Relaxed point defects in Na2CaCu2Si2Se6 (C2)

Each is one defect in a periodic cell, named by the atoms that it adds and removes. Nearby atoms may have rearranged, and its site needn't be the most stable one. Unless it was free, the lattice is the bulk crystal's, which may come from another functional.

Ca in place of one Se atom (Ca5Cu8Na8Se23Si8, charge +3, atomic moments summing to 0.5 μB), relaxed in r2SCAN+rVV10:
52
Lattice="5.5839 -5.8255 -7.758 5.5839 5.8255 -7.758 7.9145 -5.8255 7.7189" pbc="T T T"
Si 11.204 -0.013 -14.389
Na 10.019 -2.163 -11.661
Se 11.375 -3.968 -9.665
Se 11.146 -0.081 -9.683
Se 7.89 1.794 -9.73
Se 7.9 -2.013 -9.481
Cu 9.081 -4.109 -9.367
Cu 15.777 -3.998 -9.18
Si 8.962 -0.032 -8.931
Ca 12.391 -1.998 -7.767
Cu 8.462 -2.873 -7.266
Si 12.415 -5.901 -6.563
Si 9.068 0.034 -6.609
Cu 15.813 -3.971 -6.513
Cu 5.648 1.896 -6.395
Se 6.795 -3.983 -5.876
Se 13.493 -3.991 -5.944
Se 10.111 -1.864 -5.894
Se 6.883 -0.034 -5.905
Se 10.1 1.957 -5.923
Se 6.792 3.947 -5.888
Se 17.006 -5.9 -5.832
Na 14.593 -2.064 -3.98
Na 11.45 -8.014 -3.896
Na 4.444 -3.703 -3.93
Na 11.42 -3.666 -3.941
Na 7.891 -1.9 -3.932
Na 7.926 1.823 -3.908
Ca 7.743 -5.86 -3.814
Se 12.33 -5.876 -2.075
Se 9.104 -7.742 -1.996
Se 9.115 -3.963 -2.022
Se 2.192 -0.16 -2
Se 12.506 -9.775 -1.88
Se 5.699 -1.917 -1.937
Se 12.433 -1.903 -1.895
Se 8.941 -0.088 -1.929
Cu 6.795 -3.924 -1.363
Cu 13.516 -3.934 -1.389
Si 10.221 -5.856 -1.246
Si 6.778 -0.064 -1.155
Ca 3.413 -2.056 -0.159
Ca 13.419 -7.7 -0.031
Ca 10.18 -1.918 -0.041
Si 10.162 -5.843 1.086
Cu 6.83 -3.889 1.322
Se 11.217 -7.727 1.818
Se 8.006 -5.874 1.819
Se 11.244 -3.95 1.772
Se 7.976 -1.917 1.893
Na 9.068 -3.916 3.821
Si 7.97 -5.868 6.525

Ca in place of one Se atom (Ca5Cu8Na8Se23Si8, charge -1, atomic moments summing to 0.4 μB), loosely relaxed in r2SCAN+rVV10:
52
Lattice="5.5839 -5.8255 -7.758 5.5839 5.8255 -7.758 7.9145 -5.8255 7.7189" pbc="T T T"
Na 9.874 -2.209 -11.615
Se 7.81 1.893 -9.76
Se 11.074 -0.097 -9.705
Se 11.218 -4.014 -9.646
Se 7.798 -1.89 -9.601
Cu 15.664 -3.997 -9.246
Cu 8.911 -3.909 -9.042
Si 8.854 0.04 -8.98
Ca 12.284 -2.043 -7.794
Ca 5.574 -1.923 -7.669
Si 12.403 -5.899 -6.641
Cu 15.987 -4.217 -6.61
Si 8.94 0.096 -6.646
Si 5.962 4.494 -6.514
Cu 8.988 -3.74 -6.311
Cu 5.602 2.205 -6.283
Se 13.578 -4.045 -6.045
Se 17.123 -6.178 -5.903
Se 10.177 -5.807 -5.913
Se 10.115 -1.706 -5.867
Se 6.767 0.125 -5.916
Se 9.972 2.023 -5.948
Se 6.696 -3.781 -5.818
Ca 7.627 -5.859 -4.205
Na 4.383 -3.917 -4.058
Na 14.608 -1.993 -3.967
Na 7.698 -1.886 -4.015
Na 11.417 -3.852 -3.939
Na 7.778 1.915 -3.93
Na 11.398 -7.944 -3.813
Se 12.302 -1.724 -2.264
Se 9.015 -4.02 -2.06
Se 8.929 -7.746 -2.048
Se 12.259 -5.849 -1.963
Se 8.839 -0.135 -1.986
Se 2.116 0.004 -1.984
Se 5.53 -1.941 -1.889
Se 12.411 -9.804 -1.65
Cu 6.711 -3.936 -1.449
Si 10.137 -5.905 -1.282
Si 6.688 -0.106 -1.202
Si 13.539 -0.208 -0.939
Cu 13.861 -2.808 -0.769
Ca 10.303 -2 -0.124
Ca 3.181 -1.865 -0.05
Si 10.051 -5.92 1.054
Cu 6.71 -3.918 1.29
Se 11.128 -7.81 1.77
Se 7.879 -5.923 1.785
Se 11.103 -4.067 1.827
Se 7.912 -1.953 1.785
Na 8.873 -3.926 3.885

Ca in place of one Se atom (Ca5Cu8Na8Se23Si8, charge -3, atomic moments summing to 0.5 μB), relaxed in r2SCAN+rVV10:
52
Lattice="5.5839 -5.8255 -7.758 5.5839 5.8255 -7.758 7.9145 -5.8255 7.7189" pbc="T T T"
Na 9.989 -2.221 -11.697
Se 8.015 1.887 -9.84
Se 11.346 -3.995 -9.707
Se 8.007 -1.997 -9.68
Se 11.184 -0.109 -9.712
Cu 15.691 -3.925 -9.283
Si 8.931 -0.059 -9.099
Ca 12.277 -2.06 -7.81
Cu 5.468 2.148 -6.941
Si 8.953 0.09 -6.78
Si 12.428 -5.857 -6.619
Si 5.738 -5.64 -6.609
Cu 15.781 -3.96 -6.512
Se 6.744 0.123 -6.182
Se 9.97 2.052 -6.159
Cu 8.95 -3.74 -6.129
Se 16.989 -5.881 -5.884
Se 10.229 -5.774 -5.931
Se 13.464 -3.94 -5.905
Se 10.13 -1.669 -5.871
Si 6.718 -3.788 -5.776
Se 6.657 3.897 -5.76
Na 11.298 -8.094 -3.991
Ca 7.804 -5.769 -4.023
Na 4.475 -3.714 -4.015
Na 7.643 -1.77 -4.032
Na 7.837 1.853 -4.01
Na 11.404 -3.545 -3.803
Na 14.599 -1.808 -3.804
Se 12.28 -6.048 -2.183
Se 2.426 0.103 -2.243
Se 12.354 -9.895 -2.046
Se 8.965 -7.688 -1.996
Se 9.117 -3.931 -2.006
Se 8.935 -0.113 -1.993
Se 5.643 -1.911 -1.79
Cu 13.642 -4.213 -1.65
Cu 6.782 -3.929 -1.46
Se 12.645 -2.126 -1.54
Si 10.2 -5.86 -1.295
Si 6.777 -0.013 -1.197
Ca 13.537 -8.001 -0.252
Ca 3.039 -1.639 -0.214
Ca 10.273 -1.86 -0.068
Si 10.143 -5.844 1.031
Cu 6.732 -3.902 1.227
Se 11.252 -7.71 1.676
Se 7.955 -5.886 1.708
Se 11.157 -3.954 1.757
Se 7.937 -1.926 1.802
Na 8.981 -3.885 3.907
Cu 8.236 -5.812 6.587

Cu in place of one Na atom (Ca4Cu9Na7Se24Si8, charge +2), relaxed in r2SCAN+rVV10:
52
Lattice="5.5839 -5.8255 -7.758 5.5839 5.8255 -7.758 7.9145 -5.8255 7.7189" pbc="T T T"
Si 11.162 0.061 -14.295
Cu 10.011 -1.385 -11.647
Se 8.106 -1.796 -10.096
Se 11.293 -4.03 -9.756
Se 11.149 -0.027 -9.792
Se 7.895 1.927 -9.648
Cu 8.977 -3.852 -9.303
Cu 15.691 -3.948 -9.09
Si 8.992 0.043 -9.012
Ca 12.322 -2.025 -7.866
Ca 5.694 -1.945 -7.904
Si 8.94 -0.037 -6.686
Si 12.273 -5.905 -6.589
Cu 8.987 -3.952 -6.51
Cu 15.567 -3.962 -6.502
Cu 5.582 2.012 -6.295
Se 10.034 -1.909 -5.991
Se 10.03 1.843 -5.973
Se 13.309 -3.987 -5.883
Se 6.68 -3.882 -5.918
Se 6.778 -0.02 -5.928
Se 10.117 -5.917 -5.806
Se 16.916 -5.841 -5.781
Se 6.363 4.035 -5.388
Na 11.226 -7.941 -3.917
Na 11.217 -3.797 -3.898
Na 4.498 -3.656 -3.899
Na 14.601 -2.051 -3.931
Na 7.876 -2.014 -3.882
Na 7.94 1.884 -3.881
Se 9.022 -7.758 -1.967
Se 12.313 -5.916 -2.041
Se 12.426 -9.837 -1.881
Se 9.106 -3.995 -1.92
Se 5.618 -1.931 -1.864
Se 2.157 -0.035 -1.891
Se 12.427 -1.965 -1.779
Se 8.927 -0.115 -1.836
Cu 6.829 -3.904 -1.356
Cu 13.52 -4.004 -1.3
Si 10.164 -5.912 -1.246
Si 6.731 -0.06 -1.153
Ca 3.344 -1.932 0.019
Ca 10.136 -2.066 0.073
Si 10.16 -5.939 1.071
Cu 6.779 -3.98 1.281
Se 11.271 -7.847 1.694
Se 7.978 -5.958 1.814
Se 7.831 -1.937 1.881
Se 11.197 -4.106 1.953
Na 8.936 -3.934 3.807
Si 7.923 -5.887 6.612

Cu in place of one Na atom (Ca4Cu9Na7Se24Si8, charge -2), loosely relaxed in r2SCAN+rVV10:
52
Lattice="5.5839 -5.8255 -7.758 5.5839 5.8255 -7.758 7.9145 -5.8255 7.7189" pbc="T T T"
Si 11.188 -0.051 -14.367
Na 9.953 -2.119 -11.706
Se 10.938 -0.001 -9.83
Se 11.221 -3.863 -9.606
Se 7.648 -1.879 -9.586
Se 7.708 1.91 -9.455
Cu 15.653 -3.864 -9.112
Cu 8.885 -3.849 -9.121
Si 8.784 -0.022 -8.947
Ca 12.372 -1.83 -7.831
Si 12.433 -5.812 -6.634
Si 8.976 -0.044 -6.635
Cu 9.04 -3.975 -6.5
Cu 5.662 1.965 -6.419
Se 6.741 -3.972 -6.065
Cu 15.87 -3.953 -6.106
Se 16.945 -6.071 -5.982
Se 13.513 -3.88 -5.999
Se 10.101 1.853 -5.988
Se 10.101 -1.907 -5.942
Se 10.285 -5.885 -5.846
Se 6.844 -0.024 -5.812
Se 6.783 3.975 -5.835
Se 3.771 -2.467 -4.915
Na 11.28 -3.79 -3.977
Na 7.651 -2.097 -4.01
Na 11.262 -7.923 -3.928
Na 14.698 -2.054 -3.915
Na 7.86 2.014 -3.914
Cu 4.799 -3.975 -3.488
Se 8.917 -3.906 -2.153
Se 12.209 -5.853 -2.076
Se 12.341 -1.807 -2.052
Se 8.962 -7.683 -2.023
Se 5.565 -1.76 -1.951
Se 2.119 -0.019 -1.955
Se 8.871 -0.013 -2.006
Se 12.4 -9.709 -1.826
Cu 6.616 -3.845 -1.538
Si 10.034 -5.75 -1.295
Cu 13.29 -3.878 -1.342
Si 6.738 0.042 -1.185
Ca 10.103 -2.04 -0.18
Ca 3.388 -1.89 -0.018
Ca 13.001 -7.682 0.292
Si 10.358 -6.045 0.969
Cu 6.855 -3.976 1.218
Se 11.252 -3.947 1.655
Se 8.126 -5.903 1.794
Se 7.918 -1.902 1.791
Na 9.069 -3.874 3.756
Si 7.884 -5.826 6.547

Cu in place of one Na atom (Ca4Cu9Na7Se24Si8, charge +1, atomic moments summing to 0.8 μB), relaxed in r2SCAN+rVV10:
52
Lattice="5.5839 -5.8255 -7.758 5.5839 5.8255 -7.758 7.9145 -5.8255 7.7189" pbc="T T T"
Si 11.14 0.024 -14.306
Cu 10.05 -1.36 -11.662
Se 8.103 -1.825 -10.06
Se 11.157 -0.049 -9.786
Se 11.287 -4.022 -9.736
Se 7.905 1.91 -9.629
Cu 8.971 -3.887 -9.25
Cu 15.668 -3.951 -9.114
Si 9 0.014 -9.003
Ca 12.339 -2.024 -7.855
Si 8.964 -0.06 -6.673
Si 12.306 -5.899 -6.594
Cu 8.955 -3.975 -6.484
Cu 15.64 -3.898 -6.457
Cu 5.582 1.954 -6.314
Se 10.05 -1.94 -5.988
Se 10.04 1.828 -5.96
Se 13.355 -3.981 -5.899
Se 6.647 -3.901 -5.93
Se 6.802 -0.051 -5.923
Se 10.15 -5.913 -5.807
Se 16.892 -5.865 -5.809
Se 6.433 4.007 -5.478
Na 11.226 -7.941 -3.915
Na 11.223 -3.797 -3.913
Na 4.488 -3.684 -3.896
Na 14.615 -2.053 -3.932
Na 7.851 -2.042 -3.9
Na 7.911 1.892 -3.893
Se 9.017 -7.747 -1.964
Se 12.297 -5.906 -2.026
Se 12.414 -9.83 -1.879
Se 9.092 -3.979 -1.928
Se 2.148 -0.054 -1.878
Se 8.908 -0.123 -1.89
Se 12.41 -1.956 -1.832
Se 5.589 -1.929 -1.828
Cu 6.804 -3.901 -1.38
Cu 13.516 -3.987 -1.331
Si 10.144 -5.896 -1.234
Si 6.731 -0.059 -1.159
Ca 13.591 -7.766 -0.175
Ca 10.121 -2.032 0.03
Ca 3.287 -1.942 0.084
Si 10.155 -5.886 1.088
Cu 6.788 -3.956 1.298
Se 11.292 -7.764 1.745
Se 7.979 -5.947 1.822
Se 11.18 -4.025 1.912
Se 7.856 -1.922 1.893
Na 8.971 -3.929 3.821
Si 7.904 -5.891 6.598

Cu in place of one Na atom (Ca4Cu9Na7Se24Si8, charge -1, atomic moments summing to 0.5 μB), loosely relaxed in r2SCAN+rVV10:
52
Lattice="5.5839 -5.8255 -7.758 5.5839 5.8255 -7.758 7.9145 -5.8255 7.7189" pbc="T T T"
Si 11.119 -0.079 -14.319
Na 9.975 -2.108 -11.679
Se 10.996 0.035 -9.918
Se 11.227 -3.921 -9.663
Se 7.753 -1.881 -9.624
Se 7.8 1.917 -9.609
Cu 8.908 -3.886 -9.088
Cu 15.651 -3.923 -9.058
Si 8.884 0.018 -9.014
Ca 12.313 -1.833 -7.885
Si 12.35 -5.828 -6.666
Si 8.988 -0.023 -6.68
Cu 8.927 -3.949 -6.411
Cu 5.601 1.885 -6.388
Cu 15.8 -3.92 -6.262
Se 13.43 -3.897 -6.027
Se 10.078 -1.912 -5.973
Se 10.07 1.866 -5.967
Se 16.881 -6.001 -5.902
Se 10.202 -5.881 -5.858
Se 6.711 3.918 -5.857
Se 6.606 -3.994 -5.835
Se 6.858 -0.059 -5.844
Na 11.231 -7.886 -3.911
Na 11.264 -3.828 -3.941
Cu 5.197 -3.544 -3.852
Na 14.609 -2.074 -3.908
Na 7.895 -2.019 -3.932
Na 7.866 2.008 -3.904
Se 12.248 -5.884 -1.969
Se 9.006 -3.968 -1.996
Se 5.538 -1.857 -2.014
Se 8.881 -0.06 -1.977
Se 9.011 -7.72 -1.939
Se 12.348 -1.867 -1.946
Se 2.107 -0.03 -1.917
Se 12.387 -9.758 -1.844
Cu 6.691 -3.875 -1.535
Cu 13.418 -3.91 -1.345
Si 10.1 -5.849 -1.152
Si 6.715 -0.017 -1.234
Ca 10.093 -2.036 -0.076
Ca 3.358 -1.931 -0.027
Ca 13.375 -7.75 0.063
Si 10.237 -6.044 1.165
Cu 6.808 -3.932 1.208
Se 8.008 -5.9 1.847
Se 11.201 -4.016 1.799
Se 7.858 -1.879 1.826
Se 11.457 -7.904 2.302
Na 8.99 -3.85 3.814
Si 7.872 -5.846 6.586

Cu in place of one Ca atom (Ca3Cu9Na8Se24Si8, charge +1, atomic moments summing to 1.6 μB), relaxed in r2SCAN+rVV10:
52
Lattice="5.5839 -5.8255 -7.758 5.5839 5.8255 -7.758 7.9145 -5.8255 7.7189" pbc="T T T"
Si 11.16 0.011 -14.365
Na 10.028 -2.066 -11.652
Se 11.032 -0.095 -9.722
Se 11.237 -3.951 -9.648
Se 7.853 1.888 -9.624
Se 7.663 -1.928 -9.449
Cu 8.927 -3.883 -9.1
Cu 15.736 -3.925 -9.122
Si 8.872 -0.033 -8.926
Cu 5.586 -1.968 -7.761
Ca 12.333 -1.931 -7.782
Si 12.34 -5.847 -6.616
Si 8.927 -0.058 -6.618
Cu 15.74 -3.884 -6.456
Cu 8.933 -3.923 -6.435
Cu 5.661 1.948 -6.396
Se 6.598 -3.78 -6.114
Se 6.696 -0.145 -6.028
Se 16.927 -5.874 -5.862
Se 13.43 -3.949 -5.918
Se 10.063 -1.897 -5.883
Se 10.007 1.839 -5.897
Se 10.184 -5.861 -5.825
Se 6.728 4.008 -5.843
Na 11.252 -7.874 -3.871
Na 4.475 -3.797 -3.902
Na 11.266 -3.822 -3.894
Na 14.643 -2.069 -3.911
Na 7.828 -2.043 -3.93
Na 7.829 2.011 -3.906
Se 12.357 -1.82 -1.959
Se 8.899 -0.036 -1.976
Se 9.022 -7.723 -1.915
Se 9.076 -3.991 -1.911
Se 5.674 -1.924 -1.887
Se 2.157 -0.047 -1.944
Se 12.392 -5.974 -1.775
Se 12.486 -9.607 -1.694
Cu 6.746 -3.996 -1.367
Cu 13.426 -3.879 -1.398
Si 10.161 -5.886 -1.186
Si 6.743 -0.021 -1.187
Ca 3.382 -1.939 -0.007
Ca 10.115 -1.941 -0.042
Si 10.215 -5.857 1.123
Cu 6.754 -3.995 1.327
Se 11.421 -7.754 1.645
Se 11.232 -3.933 1.819
Se 7.826 -1.923 1.844
Se 8.055 -5.919 1.916
Na 9.024 -3.793 3.859
Si 7.923 -5.815 6.559

Cu in place of one Ca atom (Ca3Cu9Na8Se24Si8, charge +2, atomic moments summing to 0.8 μB), relaxed in r2SCAN+rVV10:
52
Lattice="5.5839 -5.8255 -7.758 5.5839 5.8255 -7.758 7.9145 -5.8255 7.7189" pbc="T T T"
Si 11.158 0.013 -14.361
Na 10.038 -2.079 -11.676
Se 11.215 -3.949 -9.652
Se 11 -0.118 -9.721
Se 7.842 1.898 -9.592
Se 7.603 -1.932 -9.39
Cu 8.913 -3.862 -9.057
Cu 15.736 -3.931 -9.142
Si 8.845 -0.03 -8.902
Cu 5.587 -1.941 -7.759
Ca 12.334 -1.948 -7.783
Si 12.357 -5.842 -6.616
Si 8.939 -0.057 -6.6
Cu 15.755 -3.872 -6.499
Cu 8.927 -3.94 -6.416
Cu 5.673 1.936 -6.402
Se 6.601 -3.783 -6.096
Se 6.697 -0.139 -6.005
Se 16.926 -5.865 -5.867
Se 13.451 -3.945 -5.912
Se 10.056 -1.91 -5.879
Se 10.051 1.825 -5.895
Se 10.206 -5.85 -5.807
Se 6.72 4.006 -5.841
Na 11.259 -7.872 -3.88
Na 4.478 -3.803 -3.896
Na 11.257 -3.8 -3.892
Na 14.634 -2.076 -3.89
Na 7.827 -2.048 -3.917
Na 7.833 2.028 -3.905
Se 12.365 -1.815 -1.961
Se 8.882 -0.024 -1.99
Se 9.024 -7.727 -1.929
Se 9.031 -3.998 -1.91
Se 5.668 -1.924 -1.888
Se 2.162 -0.036 -1.932
Se 12.387 -5.958 -1.8
Se 12.482 -9.61 -1.708
Cu 13.415 -3.883 -1.396
Cu 6.698 -4.014 -1.348
Si 10.146 -5.88 -1.209
Si 6.729 -0.016 -1.187
Ca 10.104 -1.927 -0.061
Ca 3.394 -1.927 0.015
Si 10.242 -5.855 1.094
Cu 6.8 -4.015 1.313
Se 11.477 -7.762 1.583
Se 11.244 -3.927 1.786
Se 7.832 -1.927 1.844
Se 8.088 -5.943 1.915
Na 9.025 -3.806 3.852
Si 7.928 -5.809 6.56

Cu in place of one Si atom (Ca4Cu9Na8Se24Si7, charge +1), relaxed in r2SCAN+rVV10:
52
Lattice="5.5839 -5.8255 -7.758 5.5839 5.8255 -7.758 7.9145 -5.8255 7.7189" pbc="T T T"
Cu 11.373 -0.051 -14.153
Na 10.069 -1.997 -11.719
Se 7.834 -1.869 -9.688
Se 11.109 -0.055 -9.705
Se 7.893 1.87 -9.659
Se 11.252 -3.93 -9.631
Cu 8.943 -3.882 -9.139
Cu 15.669 -3.935 -9.134
Si 8.949 -0.024 -8.952
Ca 12.353 -1.928 -7.79
Si 12.353 -5.854 -6.625
Si 8.967 -0.026 -6.614
Cu 9.036 -3.934 -6.46
Cu 15.721 -3.973 -6.393
Cu 5.518 1.725 -6.39
Se 6.729 -3.832 -6.09
Se 6.661 3.71 -6.06
Se 16.951 -5.864 -6.009
Se 13.408 -3.952 -5.891
Se 10.078 -1.896 -5.884
Se 10.043 1.869 -5.902
Se 10.185 -5.887 -5.827
Se 6.853 -0.108 -5.752
Na 4.535 -3.866 -3.969
Na 11.223 -7.903 -3.874
Na 11.213 -3.782 -3.868
Na 7.84 -2.126 -3.899
Na 14.613 -2.006 -3.857
Na 7.826 2.043 -3.909
Se 12.252 -5.834 -1.996
Se 8.879 -0.053 -1.982
Se 9.009 -7.72 -1.927
Se 9.021 -3.949 -1.895
Se 5.609 -1.87 -1.936
Se 12.417 -1.854 -1.796
Se 2.136 -0.026 -1.828
Se 12.418 -9.769 -1.745
Cu 6.701 -3.896 -1.391
Cu 13.503 -3.911 -1.361
Si 10.098 -5.845 -1.209
Si 6.731 -0.021 -1.204
Ca 13.502 -7.64 -0.055
Ca 10.086 -1.931 -0.055
Ca 3.401 -1.968 -0.034
Si 10.106 -5.856 1.121
Cu 6.773 -3.905 1.309
Se 11.206 -7.726 1.836
Se 11.151 -3.948 1.829
Se 7.961 -5.874 1.919
Se 7.868 -1.887 1.898
Na 8.979 -3.859 3.908
Si 7.92 -5.82 6.697

Cu in place of one Si atom (Ca4Cu9Na8Se24Si7, charge +3), loosely relaxed in r2SCAN+rVV10:
52
Lattice="5.5839 -5.8255 -7.758 5.5839 5.8255 -7.758 7.9145 -5.8255 7.7189" pbc="T T T"
Cu 10.825 -0.72 -14.402
Na 10.038 -1.993 -11.656
Se 11.129 -0.006 -9.75
Se 11.38 -3.857 -9.744
Se 7.84 -1.919 -9.659
Se 7.89 1.808 -9.741
Cu 9.07 -3.886 -9.279
Cu 15.742 -3.717 -8.994
Si 8.962 -0.047 -8.995
Ca 12.379 -1.869 -7.846
Cu 8.908 -4.03 -6.702
Si 8.983 -0.109 -6.658
Si 12.259 -5.807 -6.646
Se 6.524 -4.482 -6.62
Se 6.631 3.262 -6.577
Cu 15.548 -3.961 -6.364
Cu 5.38 1.31 -6.103
Se 10.01 -2.06 -6.016
Se 10.086 -5.923 -5.892
Se 13.255 -3.878 -5.882
Se 10.015 1.794 -5.891
Se 16.786 -5.76 -5.723
Se 6.893 -0.381 -5.75
Na 4.549 -3.775 -3.964
Na 11.133 -3.822 -3.867
Na 7.939 1.969 -3.916
Na 11.288 -7.674 -3.821
Na 8.145 -1.978 -3.766
Na 14.55 -2.012 -3.844
Se 5.757 -1.792 -2.077
Se 12.413 -9.808 -2.005
Se 2.3 -0.043 -1.997
Se 9.106 -7.554 -1.943
Se 12.351 -5.517 -1.793
Se 9.053 -3.812 -1.784
Se 9.012 0.109 -1.845
Cu 6.709 -3.854 -1.398
Se 12.584 -1.596 -1.239
Si 6.8 0.061 -1.225
Si 10.148 -5.688 -1.117
Cu 13.697 -3.685 -0.824
Ca 3.606 -2.062 -0.177
Ca 13.392 -7.744 -0.135
Ca 10.013 -1.813 0.139
Si 10.03 -5.822 1.192
Cu 6.737 -3.883 1.309
Se 11.128 -7.75 1.806
Se 7.756 -1.838 1.922
Se 7.874 -5.868 1.952
Se 11.082 -3.948 1.965
Na 8.964 -3.79 3.852
Si 8.273 -5.405 6.753

Cu in place of one Si atom (Ca4Cu9Na8Se24Si7, charge -1), relaxed in r2SCAN+rVV10:
52
Lattice="5.5839 -5.8255 -7.758 5.5839 5.8255 -7.758 7.9145 -5.8255 7.7189" pbc="T T T"
Cu 11.236 -0.031 -14.172
Na 10.066 -1.951 -11.815
Se 11.226 -3.953 -9.655
Se 7.843 -1.873 -9.696
Se 11.103 -0.06 -9.727
Se 7.906 1.872 -9.656
Cu 15.682 -3.956 -9.092
Cu 8.916 -3.897 -9.078
Si 8.949 -0.029 -8.943
Ca 12.339 -1.952 -7.82
Ca 5.603 -1.901 -7.75
Si 12.312 -5.862 -6.611
Si 9.005 -0.026 -6.602
Cu 15.624 -3.912 -6.375
Cu 9.101 -3.827 -6.361
Cu 5.579 1.779 -6.345
Se 16.852 -5.849 -6.064
Se 6.793 -3.861 -6.103
Se 6.717 3.768 -6.025
Se 13.32 -3.93 -5.893
Se 10.072 1.886 -5.932
Se 10.17 -5.885 -5.833
Se 10.205 -1.81 -5.84
Se 6.87 -0.122 -5.792
Na 4.553 -3.918 -4.07
Na 7.83 2.066 -3.972
Na 11.233 -7.897 -3.89
Na 11.213 -3.806 -3.857
Na 7.842 -2.142 -3.949
Na 14.604 -2.024 -3.86
Se 12.267 -5.847 -1.959
Se 8.866 -0.056 -1.987
Se 9.023 -7.736 -1.922
Se 9.029 -3.959 -1.889
Se 5.603 -1.885 -1.934
Se 12.422 -9.789 -1.791
Se 12.411 -1.854 -1.813
Se 2.094 -0.034 -1.828
Cu 6.706 -3.908 -1.386
Cu 13.51 -3.895 -1.328
Si 10.109 -5.858 -1.192
Si 6.72 -0.029 -1.198
Ca 3.36 -1.942 0.004
Ca 10.092 -1.927 -0.034
Si 10.128 -5.861 1.137
Cu 6.795 -3.928 1.326
Se 11.22 -7.732 1.838
Se 11.175 -3.958 1.821
Se 7.975 -5.906 1.889
Se 7.858 -1.889 1.881
Na 8.993 -3.872 3.888
Si 7.892 -5.828 6.799

Cu in place of one Si atom (Ca4Cu9Na8Se24Si7, charge -3), loosely relaxed in r2SCAN+rVV10:
52
Lattice="5.5839 -5.8255 -7.758 5.5839 5.8255 -7.758 7.9145 -5.8255 7.7189" pbc="T T T"
Cu 11.118 -0.046 -14.318
Na 10.074 -1.931 -11.747
Se 7.855 -1.89 -9.657
Se 11.108 -0.051 -9.683
Se 11.243 -3.961 -9.63
Se 7.889 1.892 -9.632
Cu 8.916 -3.948 -9.079
Cu 15.707 -3.911 -9.122
Si 8.938 -0.013 -8.934
Ca 12.342 -1.944 -7.809
Ca 5.626 -2.219 -7.716
Si 12.323 -5.879 -6.615
Si 8.97 -0.018 -6.611
Cu 15.621 -3.935 -6.402
Cu 5.665 1.885 -6.363
Cu 9.042 -3.822 -6.346
Se 10.019 1.93 -5.997
Se 13.301 -3.93 -5.918
Se 10.188 -1.797 -5.863
Se 6.819 -0.141 -5.882
Se 10.175 -5.883 -5.843
Se 6.786 -3.936 -5.798
Se 16.771 -5.832 -5.741
Se 6.71 3.851 -5.71
Na 4.572 -3.944 -4.014
Na 11.255 -7.889 -3.923
Na 11.202 -3.857 -3.865
Na 7.819 -2.098 -3.917
Na 14.639 -2.067 -3.931
Na 7.835 1.988 -3.946
Se 12.39 -9.805 -2.059
Se 12.409 -1.896 -2.115
Se 2.136 -0.023 -2.068
Se 8.871 -0.056 -1.952
Se 9.011 -7.687 -1.921
Se 12.308 -5.916 -1.905
Se 9.09 -3.889 -1.799
Se 5.562 -1.904 -1.846
Cu 6.75 -3.906 -1.376
Cu 13.46 -3.879 -1.363
Si 10.143 -5.838 -1.181
Si 6.711 -0.05 -1.179
Ca 10.384 -1.775 -0.004
Ca 3.088 -1.814 0.054
Si 10.161 -5.843 1.135
Cu 6.752 -3.942 1.31
Se 11.22 -7.746 1.819
Se 11.229 -3.947 1.822
Se 7.892 -1.92 1.783
Se 7.991 -5.892 1.871
Na 9.024 -3.811 3.827
Si 7.899 -5.864 6.702

Cu in place of one Si atom (Ca4Cu9Na8Se24Si7, charge +2, atomic moments summing to 0.8 μB), relaxed in r2SCAN+rVV10:
52
Lattice="5.5839 -5.8255 -7.758 5.5839 5.8255 -7.758 7.9145 -5.8255 7.7189" pbc="T T T"
Cu 10.85 -0.686 -14.442
Na 10.11 -1.997 -11.7
Se 11.379 -3.866 -9.739
Se 7.844 -1.884 -9.701
Se 11.128 -0.015 -9.747
Se 7.889 1.844 -9.72
Cu 9.07 -3.846 -9.287
Cu 15.702 -3.776 -9.027
Si 8.959 -0.028 -9.001
Ca 12.386 -1.883 -7.845
Cu 8.898 -4.068 -6.7
Si 9 -0.1 -6.666
Si 12.272 -5.825 -6.648
Se 6.51 -4.45 -6.633
Cu 15.567 -3.969 -6.368
Se 6.6 3.281 -6.349
Cu 5.34 1.279 -6.104
Se 9.991 -2.078 -6.038
Se 10.108 -5.933 -5.866
Se 13.268 -3.894 -5.885
Se 10.061 1.783 -5.911
Se 16.766 -5.803 -5.75
Se 6.916 -0.355 -5.734
Na 4.544 -3.814 -3.983
Na 11.142 -3.814 -3.865
Na 7.957 2.001 -3.938
Na 11.32 -7.687 -3.82
Na 8.102 -2.003 -3.769
Na 14.564 -2.02 -3.821
Se 12.414 -9.698 -1.97
Se 5.688 -1.803 -2.037
Se 2.287 0 -1.99
Se 9.116 -7.571 -1.942
Se 8.978 0.055 -1.868
Se 12.359 -5.486 -1.757
Se 9.037 -3.837 -1.793
Cu 6.69 -3.852 -1.399
Se 12.573 -1.573 -1.387
Si 6.777 0.037 -1.226
Si 10.154 -5.704 -1.115
Cu 13.722 -3.598 -0.751
Ca 13.438 -7.702 -0.124
Ca 3.502 -2.042 -0.114
Ca 10.07 -1.839 0.082
Si 10.038 -5.845 1.196
Cu 6.777 -3.908 1.311
Se 11.154 -7.761 1.802
Se 7.797 -1.853 1.887
Se 7.893 -5.899 1.964
Se 11.056 -3.954 1.971
Na 8.947 -3.785 3.857
Si 8.218 -5.4 6.72
